Relaxed structures: I41/amd Sn(100) on Pnnm CrB4(001)

8 cells of Sn(100) on 6 of CrB4(001), with [010] along [120]; the film is strained by +3.1% and +0.4% in the plane and −2.2% along its normal. The learned potential PET-MAD placed the film on the substrate, for up to three pairs of terminations. DFT then relaxed up to 6 Å on each side of the interface, with the rest of the substrate held and the rest of the film rigid, and the same atoms of each slab alone.

The interface (B168Cr42Sn64), relaxed in r2SCAN+rVV10:
274
Lattice="4.7061 10.9032 0 -14.1183 0 0 0 0 32" pbc="T T F"
Cr -14.117 0 6.535
Cr -9.411 0 6.535
Cr -4.705 0 6.535
B -10.406 1.749 6.513
B -5.7 1.749 6.513
B -0.994 1.749 6.513
B -8.412 3.704 6.509
B -3.705 3.704 6.509
B 1.001 3.704 6.509
Cr -9.411 5.452 6.535
Cr -4.704 5.452 6.535
Cr 0.002 5.452 6.535
B -10.406 7.2 6.513
B -5.7 7.2 6.513
B -0.994 7.2 6.513
B -8.411 9.155 6.509
B -3.705 9.155 6.509
B 1.001 9.155 6.509
B -8.76 2.087 6.588
B -4.054 2.087 6.588
B 0.652 2.087 6.588
B -10.063 3.367 6.59
B -5.357 3.367 6.59
B -0.65 3.367 6.59
B -8.76 7.538 6.588
B -4.054 7.538 6.588
B 0.652 7.538 6.588
B -10.063 8.819 6.59
B -5.357 8.819 6.59
B -0.65 8.819 6.59
B -11.036 0.711 7.754
B -6.33 0.711 7.754
B -1.624 0.711 7.754
B -12.835 0.981 7.788
B -8.129 0.981 7.788
B -3.423 0.981 7.788
Cr -11.763 2.726 7.842
Cr -7.057 2.726 7.842
Cr -2.351 2.726 7.842
B -10.694 4.471 7.788
B -5.988 4.471 7.788
B -1.282 4.471 7.788
B -7.791 4.74 7.76
B -3.084 4.74 7.76
B 1.622 4.74 7.76
B -11.036 6.162 7.754
B -6.33 6.162 7.754
B -1.624 6.162 7.754
B -8.129 6.433 7.788
B -3.423 6.433 7.788
B 1.283 6.433 7.788
Cr -7.057 8.177 7.842
Cr -2.351 8.177 7.842
Cr 2.355 8.177 7.842
B -5.988 9.923 7.788
B -1.282 9.923 7.788
B 3.425 9.923 7.788
B -7.791 10.192 7.76
B -3.084 10.192 7.76
B 1.622 10.192 7.76
Cr -9.411 0.001 9.248
Cr -4.705 0.001 9.248
Cr 0.001 0.001 9.248
B -10.49 1.735 9.234
B -5.784 1.735 9.234
B -1.078 1.735 9.234
B -8.656 2.022 9.233
B -3.95 2.022 9.233
B 0.756 2.022 9.233
B -10.168 3.431 9.234
B -5.462 3.431 9.234
B -0.756 3.431 9.234
B -8.333 3.717 9.234
B -3.627 3.717 9.234
B 1.079 3.717 9.234
Cr -9.411 5.452 9.248
Cr -4.705 5.452 9.248
Cr 0.001 5.452 9.248
B -10.49 7.187 9.234
B -5.784 7.187 9.234
B -1.078 7.187 9.234
B -8.656 7.473 9.233
B -3.95 7.473 9.233
B 0.756 7.473 9.233
B -10.168 8.882 9.234
B -5.462 8.882 9.234
B -0.756 8.882 9.234
B -8.333 9.169 9.234
B -3.627 9.169 9.234
B 1.079 9.169 9.234
B -10.997 0.717 10.641
B -6.291 0.717 10.641
B -1.585 0.717 10.641
B -12.826 0.982 10.641
B -8.12 0.982 10.641
B -3.414 0.982 10.641
Cr -11.765 2.726 10.641
Cr -7.059 2.726 10.641
Cr -2.353 2.726 10.641
B -10.704 4.47 10.641
B -5.998 4.47 10.641
B -1.292 4.47 10.641
B -7.827 4.734 10.641
B -3.121 4.734 10.641
B 1.585 4.734 10.641
B -10.997 6.169 10.641
B -6.291 6.169 10.641
B -1.585 6.169 10.641
B -8.12 6.434 10.641
B -3.414 6.434 10.641
B 1.292 6.434 10.641
Cr -7.059 8.177 10.641
Cr -2.353 8.177 10.641
Cr 2.353 8.177 10.641
B -5.998 9.921 10.641
B -1.292 9.921 10.641
B 3.414 9.921 10.641
B -7.827 10.186 10.641
B -3.121 10.186 10.641
B 1.585 10.186 10.641
Cr -4.706 5.454 12.047
B -3.938 7.458 12.046
Cr -0.002 10.902 12.05
Cr -9.411 0.001 12.061
B -10.479 1.736 12.072
B -5.763 1.743 12.052
B -1.069 1.73 12.067
B -8.65 2.014 12.052
B -3.935 2 12.063
B 0.769 2.002 12.063
B -10.179 3.448 12.063
B -0.765 3.437 12.055
B -5.476 3.45 12.052
B -8.349 3.721 12.059
B -3.65 3.708 12.06
B 1.071 3.714 12.073
Cr 0.001 5.449 12.06
Cr -9.411 5.455 12.055
B -10.48 7.189 12.073
B -5.771 7.191 12.066
B -1.055 7.189 12.054
B -8.641 7.457 12.065
B 0.77 7.454 12.061
B -10.188 8.898 12.066
B -5.476 8.902 12.062
B -0.763 8.896 12.051
B -8.349 9.162 12.07
B -3.647 9.164 12.055
B 1.067 9.17 12.069
Cr 4.704 10.899 12.056
Cr -7.059 2.73 13.42
Cr -2.366 2.723 13.444
Cr -2.347 8.174 13.436
B -6.3 0.711 13.473
B -1.623 0.701 13.526
B -12.801 0.957 13.507
B -8.109 0.98 13.47
B -3.435 0.981 13.533
Cr -11.754 2.724 13.466
B -10.706 4.481 13.515
B -5.988 4.479 13.496
B -1.322 4.477 13.466
B -7.812 4.75 13.518
B -3.128 4.729 13.487
B -11.026 6.153 13.541
B -6.297 6.166 13.526
B -1.587 6.162 13.501
B -8.108 6.441 13.506
B -3.398 6.419 13.476
B 1.275 6.423 13.515
Cr -7.042 8.185 13.466
Cr 2.333 8.173 13.466
B -5.989 9.934 13.522
B -1.299 9.927 13.49
B 3.405 9.92 13.516
B -7.812 10.183 13.525
B -3.108 10.195 13.494
B 1.587 10.2 13.544
B -10.984 0.721 13.555
B 1.594 4.737 13.555
B 0.687 2.047 14.711
B -8.671 2.063 14.749
B -0.731 3.382 14.704
B -3.987 7.523 14.704
B -0.714 8.809 14.731
Cr -4.761 0.015 14.845
B -1.043 1.745 14.839
B -5.769 1.769 14.812
B -4.033 2.08 14.806
B -10.087 3.418 14.784
B -5.404 3.402 14.79
B 0.996 3.661 14.849
Cr -9.397 5.456 14.829
Cr -4.684 5.46 14.819
B -10.423 7.207 14.802
B -5.696 7.21 14.844
B -8.685 7.509 14.805
B 0.686 7.487 14.807
B -10.137 8.838 14.812
B -5.38 8.852 14.78
B -3.64 9.143 14.837
B 0.995 9.147 14.84
B -8.388 9.155 14.848
Cr 4.696 10.897 14.818
Cr -9.361 0.014 14.864
B -10.405 1.781 14.879
B -8.353 3.703 14.87
B -3.67 3.707 14.889
Cr -0.04 5.419 14.852
B -1.054 7.183 14.87
Sn -2.341 5.115 16.55
Sn -7.193 0.438 16.556
Sn -6.939 3.745 16.74
Sn -2.289 8.098 16.934
Sn 1.203 6.61 17.119
Sn -8.352 7.024 17.13
Sn 3.314 8.942 17.125
Sn -7.97 10.441 17.053
Sn -1.122 1.194 17.161
Sn -10.734 1.736 17.201
Sn -3.976 1.864 17.167
Sn 0.663 3.63 17.232
Sn -10.453 4.816 17.204
Sn -5.451 6.414 17.23
Sn -5.236 9.416 17.212
Sn 0.415 9.758 17.224
Sn -1.745 4.484 19.546
Sn -6.872 0.258 19.567
Sn -8.088 4.138 19.672
Sn -13.495 0.111 19.931
Sn -5.227 2.773 19.869
Sn 0.064 6.855 19.902
Sn -9.646 1.578 19.962
Sn -4.497 5.755 19.993
Sn -2.869 8.287 20.047
Sn -2.271 1.487 20.057
Sn -11.131 5.556 20.061
Sn -7.526 7.099 20.056
Sn -10.389 8.483 20.061
Sn 0.777 9.806 20.132
Sn -12.556 2.937 20.21
Sn -5.874 9.629 20.151
Sn -7.992 0.806 22.847
Sn -1.178 0.915 22.845
Sn -10.934 2.169 22.847
Sn -4.119 2.278 22.845
Sn 0.243 3.532 22.847
Sn -7.061 3.641 22.845
Sn -2.698 4.894 22.847
Sn -10.002 5.003 22.845
Sn -5.639 6.257 22.847
Sn 1.175 6.366 22.845
Sn -8.581 7.62 22.847
Sn -1.766 7.729 22.845
Sn 2.596 8.983 22.847
Sn -4.707 9.092 22.845
Sn -0.345 10.346 22.847
Sn -7.649 10.455 22.845
Sn -13.732 0.194 25.527
Sn -6.623 0.173 25.529
Sn -9.564 1.536 25.529
Sn -2.555 1.557 25.527
Sn -12.505 2.899 25.529
Sn -5.496 2.92 25.527
Sn -8.438 4.283 25.527
Sn -1.328 4.261 25.529
Sn -11.379 5.646 25.527
Sn -4.27 5.624 25.529
Sn -7.211 6.987 25.529
Sn -0.202 7.009 25.527
Sn -10.152 8.35 25.529
Sn -3.143 8.372 25.527
Sn -6.084 9.735 25.527
Sn 1.025 9.713 25.529

The strained slab of I41/amd Sn(100) alone (Sn64), relaxed in r2SCAN+rVV10:
64
Lattice="4.7061 10.9032 0 -14.1183 0 0 0 0 21.6" pbc="T T F"
Sn -8.134 0.839 6.7
Sn -1.029 0.82 6.698
Sn -11.066 2.199 6.699
Sn -3.981 2.186 6.698
Sn -6.914 3.545 6.699
Sn 0.102 3.567 6.699
Sn -9.863 4.912 6.699
Sn -2.831 4.924 6.7
Sn -5.781 6.291 6.7
Sn 1.323 6.272 6.699
Sn -1.628 7.638 6.698
Sn -8.714 7.651 6.699
Sn -4.561 8.997 6.698
Sn 2.455 9.018 6.699
Sn -7.511 10.364 6.699
Sn -0.478 10.375 6.7
Sn -13.647 0.12 9.335
Sn -6.695 0.17 9.33
Sn -9.637 1.532 9.335
Sn -2.47 1.483 9.329
Sn -5.411 2.846 9.335
Sn -12.578 2.896 9.33
Sn -8.352 4.209 9.33
Sn -1.401 4.258 9.335
Sn -11.294 5.572 9.335
Sn -4.342 5.622 9.331
Sn -0.117 6.935 9.33
Sn -7.284 6.984 9.334
Sn -10.225 8.347 9.329
Sn -3.058 8.298 9.334
Sn -6 9.661 9.329
Sn 0.953 9.71 9.335
Sn -7.989 0.766 12.246
Sn -1.175 0.875 12.244
Sn -10.931 2.129 12.246
Sn -4.116 2.238 12.244
Sn 0.246 3.492 12.246
Sn -7.058 3.601 12.244
Sn -2.695 4.855 12.246
Sn -9.999 4.964 12.244
Sn -5.636 6.218 12.246
Sn 1.178 6.327 12.244
Sn -8.578 7.581 12.246
Sn -1.763 7.69 12.244
Sn 2.599 8.944 12.246
Sn -4.705 9.053 12.244
Sn -0.342 10.307 12.246
Sn -7.646 10.415 12.244
Sn -6.62 0.133 14.927
Sn -13.729 0.155 14.926
Sn -9.561 1.496 14.927
Sn -2.552 1.518 14.926
Sn -12.502 2.859 14.927
Sn -5.493 2.88 14.926
Sn -8.435 4.243 14.926
Sn -1.325 4.222 14.927
Sn -11.376 5.606 14.926
Sn -4.267 5.585 14.927
Sn -7.208 6.948 14.927
Sn -0.199 6.969 14.926
Sn -10.149 8.311 14.927
Sn -3.14 8.332 14.926
Sn -6.082 9.695 14.926
Sn 1.028 9.674 14.927
